Relaxed crystal structures

LiHf2N3 (C2/m), relaxed in r2SCANh:
{"group": "C2/m", "cell": {"a": 5.529, "b": 9.544, "c": 5.469, "beta": 109.7}, "sites": [["Li", "4g", 0, 0.1612, 0], ["Hf", "2b", 0, 0.5, 0], ["Hf", "2c", 0, 0, 0.5], ["Hf", "4h", 0, 0.6696, 0.5], ["N", "4i", 0.2713, 0, 0.2618], ["N", "8j", 0.2484, 0.3414, 0.2692]]}
